Relaxed structures from a DFT study of anatase TiO2 with 4 Mg for Ti and 8 Ta for Ti in 12 formula units; lowest arrangement found, stress-free

They can include metastable forms, forms that only their symmetry keeps from distorting, and reference structures, such as a clean host or a free molecule. Many lattices were held, and may come from another functional. Learned potentials proposed many of the starting structures, and made any amorphous part.

A crystal, started in the anatase structure (4 Mg, 24 O and 8 Ta atoms), loosely relaxed in PBEsol with the lattice free:
36
Lattice="7.7796 0.0008 0.0012 1.9463 5.8152 4.9935 1.945 -5.869 5.0586" pbc="T T T"
Mg 7.78 -0.009 0.04
O 3.878 0.056 2.026
O 7.778 0.006 2.212
Ta 7.778 -1.941 2.425
Mg 3.879 -1.98 2.481
Ta 3.887 1.928 2.623
Ta 7.77 1.91 2.629
O 5.828 1.993 2.732
O 1.94 1.991 2.762
O 1.871 -1.97 3.044
O 5.897 -1.955 3.028
O 3.89 1.837 4.483
O 7.767 1.888 4.496
O 3.882 -1.976 4.653
O 7.772 -1.997 4.681
Ta 1.954 -2.041 5.036
Ta 5.805 -2.012 5.018
Mg 9.717 1.891 5.014
Ta 5.821 5.702 5.038
Mg 5.83 1.917 5.068
O 5.812 3.907 5.403
O 5.821 -3.91 5.454
O 9.728 -3.875 5.524
O 5.842 -0.135 5.532
O 9.705 -0.122 5.568
O 9.738 3.845 5.567
O 5.824 -2.015 7.097
O 9.722 -1.992 7.146
O 5.832 1.844 7.172
O 9.714 1.874 7.247
Ta 5.807 0.052 7.541
Ta 9.757 -0.009 7.56
O 3.882 -0.087 7.923
O 7.779 -0.105 7.949
O 5.889 -0.035 9.546
O 9.659 -0.055 9.559

A crystal, started in the anatase structure (MgTa2O6), loosely relaxed in PBEsol with the lattice free:
{"group": "Cc", "cell": {"a": 10.785, "b": 11.694, "c": 7.788, "beta": 111.26}, "sites": [["Mg", "4a", 0.0815, 0.0018, 0.1242], ["Mg", "4a", 0.3394, 0.3348, 0.5022], ["O", "4a", 0.0345, 0.1744, 0.6031], ["O", "4a", 0.0459, 0.4983, 0.607], ["O", "4a", 0.0461, 0.1717, 0.1056], ["O", "4a", 0.122, 0.3351, 0.3951], ["O", "4a", 0.1247, 0.3366, 0.8958], ["O", "4a", 0.1381, 0.0018, 0.4028], ["O", "4a", 0.2833, 0.3277, 0.7339], ["O", "4a", 0.2837, 0.3292, 0.2179], ["O", "4a", 0.3121, 0.0013, 0.7401], ["O", "4a", 0.3715, 0.4951, 0.0195], ["O", "4a", 0.3809, 0.1632, 0.0255], ["O", "4a", 0.3834, 0.1612, 0.5241], ["Ta", "4a", 0.0826, 0.3251, 0.1279], ["Ta", "4a", 0.0867, 0.3361, 0.6216], ["Ta", "4a", 0.3233, 0.0019, 0.4959], ["Ta", "4a", 0.3374, 0.3414, 0.0052]]}

A crystal, started in the anatase structure (MgTa2O6), loosely relaxed in PBEsol with the lattice free:
{"group": "P-1", "cell": {"a": 7.794, "b": 7.901, "c": 8.021, "alpha": 94.78, "beta": 104.48, "gamma": 104.52}, "sites": [["Mg", "2i", 0.1842, 0.1229, 0.1227], ["Mg", "2i", 0.3093, 0.5355, 0.2032], ["O", "2i", 0.0791, 0.5908, 0.2609], ["O", "2i", 0.0813, 0.248, 0.5809], ["O", "2i", 0.0849, 0.9156, 0.9067], ["O", "2i", 0.2086, 0.3328, 0.991], ["O", "2i", 0.2113, 0.9989, 0.3488], ["O", "2i", 0.2117, 0.6709, 0.6663], ["O", "2i", 0.2893, 0.9955, 0.6639], ["O", "2i", 0.2894, 0.6649, 0.985], ["O", "2i", 0.2939, 0.3346, 0.3418], ["O", "2i", 0.4058, 0.408, 0.7403], ["O", "2i", 0.4184, 0.0708, 0.085], ["O", "2i", 0.4193, 0.7557, 0.4202], ["Ta", "2i", 0.1931, 0.4518, 0.8046], ["Ta", "2i", 0.1934, 0.7879, 0.4584], ["Ta", "2i", 0.3036, 0.8844, 0.8822], ["Ta", "2i", 0.3136, 0.2179, 0.5293]]}

A crystal, started in the anatase structure (4 Mg, 24 O and 8 Ta atoms), loosely relaxed in PBEsol with the lattice free:
36
Lattice="7.7874 -0.0038 0.0405 1.9692 5.8395 5.0068 1.975 -5.8709 5.0422" pbc="T T T"
O 7.805 0.077 1.972
O 3.873 -0.045 2.089
Ta 3.907 -1.835 2.436
Mg 3.871 1.94 2.408
Mg 7.788 -1.931 2.465
Ta 7.841 1.944 2.461
O 1.884 1.994 2.937
O 2.013 -2.016 2.964
O 5.782 -1.948 2.985
O 5.915 1.981 2.987
O 3.884 -1.933 4.573
O 7.785 -1.944 4.628
O 3.886 1.935 4.602
O 7.792 1.92 4.569
Ta 5.848 -2.072 5.004
Ta 9.684 -1.903 4.998
Ta 5.782 1.921 4.955
Ta 9.753 1.966 5.101
O 9.731 -0.024 5.272
O 9.734 3.909 5.298
O 5.824 -3.858 5.364
O 9.762 -3.903 5.433
O 5.834 0.018 5.406
O 5.846 3.802 5.461
O 9.769 -2.019 6.984
O 5.827 -1.894 6.993
O 5.886 1.912 7.014
O 9.731 1.951 6.958
Ta 5.955 -0.022 7.568
Mg 9.734 0.014 7.575
O 3.947 0.029 7.941
O 7.773 -0.046 7.861
O 5.833 -0.032 9.523
O 9.793 -0.023 9.66
Ta 11.612 -0.053 9.948
Mg 7.825 -0.007 9.985

A crystal, started in the anatase structure (MgTa2O6), loosely relaxed in PBEsol with the lattice free:
{"group": "Cc", "cell": {"a": 10.791, "b": 11.696, "c": 7.786, "beta": 111.38}, "sites": [["Mg", "4a", 0.0822, 0.3347, 0.6282], ["Mg", "4a", 0.0845, 0.0011, 0.6263], ["O", "4a", 0.0288, 0.1674, 0.6027], ["O", "4a", 0.0302, 0.1719, 0.0954], ["O", "4a", 0.0358, 0.4942, 0.1034], ["O", "4a", 0.1338, 0.3339, 0.91], ["O", "4a", 0.1353, 0.3294, 0.393], ["O", "4a", 0.1364, 0.0042, 0.4025], ["O", "4a", 0.2928, 0.3331, 0.231], ["O", "4a", 0.2985, 0.3325, 0.7351], ["O", "4a", 0.309, 0.0005, 0.7398], ["O", "4a", 0.362, 0.4986, 0.5165], ["O", "4a", 0.3636, 0.1645, 0.0182], ["O", "4a", 0.3757, 0.167, 0.5211], ["Ta", "4a", 0.0827, 0.3364, 0.1209], ["Ta", "4a", 0.3224, 0.0015, 0.9973], ["Ta", "4a", 0.3333, 0.3382, 0.5084], ["Ta", "4a", 0.3436, 0.3297, 0.0047]]}

A crystal, started in the anatase structure (MgTa2O6), relaxed in PBEsol with the lattice free:
{"group": "P-1", "cell": {"a": 7.768, "b": 7.938, "c": 7.97, "alpha": 94.58, "beta": 104.4, "gamma": 104.38}, "sites": [["Mg", "2i", 0.3101, 0.5384, 0.2059], ["Mg", "2i", 0.3176, 0.8818, 0.8806], ["O", "2i", 0.0775, 0.5917, 0.2552], ["O", "2i", 0.0795, 0.2417, 0.5801], ["O", "2i", 0.0812, 0.9261, 0.9163], ["O", "2i", 0.2014, 0.6542, 0.6499], ["O", "2i", 0.2065, 0.3226, 0.9929], ["O", "2i", 0.2072, 0.9985, 0.3337], ["O", "2i", 0.2846, 0.3192, 0.3313], ["O", "2i", 0.2852, 0.9951, 0.6495], ["O", "2i", 0.2859, 0.655, 0.9867], ["O", "2i", 0.4039, 0.4093, 0.7384], ["O", "2i", 0.4148, 0.0822, 0.095], ["O", "2i", 0.4196, 0.7544, 0.4189], ["Ta", "2i", 0.1909, 0.7863, 0.4607], ["Ta", "2i", 0.1937, 0.468, 0.8054], ["Ta", "2i", 0.1952, 0.1193, 0.1159], ["Ta", "2i", 0.3125, 0.2109, 0.5406]]}

A crystal, started in the anatase structure (MgTa2O6), relaxed in r2SCAN+rVV10 with the lattice free:
{"group": "P-1", "cell": {"a": 7.761, "b": 7.909, "c": 7.938, "alpha": 94.97, "beta": 104.46, "gamma": 104.45}, "sites": [["Mg", "2i", 0.3096, 0.5381, 0.2068], ["Mg", "2i", 0.3178, 0.8826, 0.8804], ["O", "2i", 0.0771, 0.5892, 0.2545], ["O", "2i", 0.0794, 0.2418, 0.5808], ["O", "2i", 0.081, 0.9254, 0.915], ["O", "2i", 0.202, 0.6563, 0.6516], ["O", "2i", 0.2062, 0.3237, 0.9936], ["O", "2i", 0.2075, 0.9981, 0.3334], ["O", "2i", 0.2854, 0.3213, 0.3331], ["O", "2i", 0.2864, 0.997, 0.6514], ["O", "2i", 0.2868, 0.6583, 0.9905], ["O", "2i", 0.4055, 0.4124, 0.7408], ["O", "2i", 0.4159, 0.0841, 0.0955], ["O", "2i", 0.419, 0.7538, 0.4188], ["Ta", "2i", 0.1909, 0.7866, 0.4608], ["Ta", "2i", 0.1944, 0.4709, 0.8074], ["Ta", "2i", 0.196, 0.12, 0.1158], ["Ta", "2i", 0.3134, 0.2126, 0.5422]]}

A crystal, started in the anatase structure (MgTa2O6), relaxed in LDA with the lattice free:
{"group": "P-1", "cell": {"a": 7.711, "b": 7.873, "c": 7.903, "alpha": 94.73, "beta": 104.44, "gamma": 104.42}, "sites": [["Mg", "2i", 0.3096, 0.5383, 0.2063], ["Mg", "2i", 0.3176, 0.883, 0.8806], ["O", "2i", 0.0775, 0.5893, 0.2548], ["O", "2i", 0.0803, 0.2434, 0.5826], ["O", "2i", 0.0811, 0.9271, 0.9144], ["O", "2i", 0.2024, 0.6572, 0.6521], ["O", "2i", 0.2067, 0.3245, 0.9944], ["O", "2i", 0.2078, 0.9992, 0.3346], ["O", "2i", 0.2849, 0.3209, 0.3325], ["O", "2i", 0.2855, 0.9963, 0.6511], ["O", "2i", 0.2868, 0.6586, 0.9903], ["O", "2i", 0.4058, 0.4125, 0.7406], ["O", "2i", 0.4157, 0.0825, 0.0959], ["O", "2i", 0.4186, 0.7533, 0.4175], ["Ta", "2i", 0.1905, 0.7868, 0.4599], ["Ta", "2i", 0.1945, 0.4711, 0.807], ["Ta", "2i", 0.1955, 0.1205, 0.1165], ["Ta", "2i", 0.3136, 0.2125, 0.5427]]}
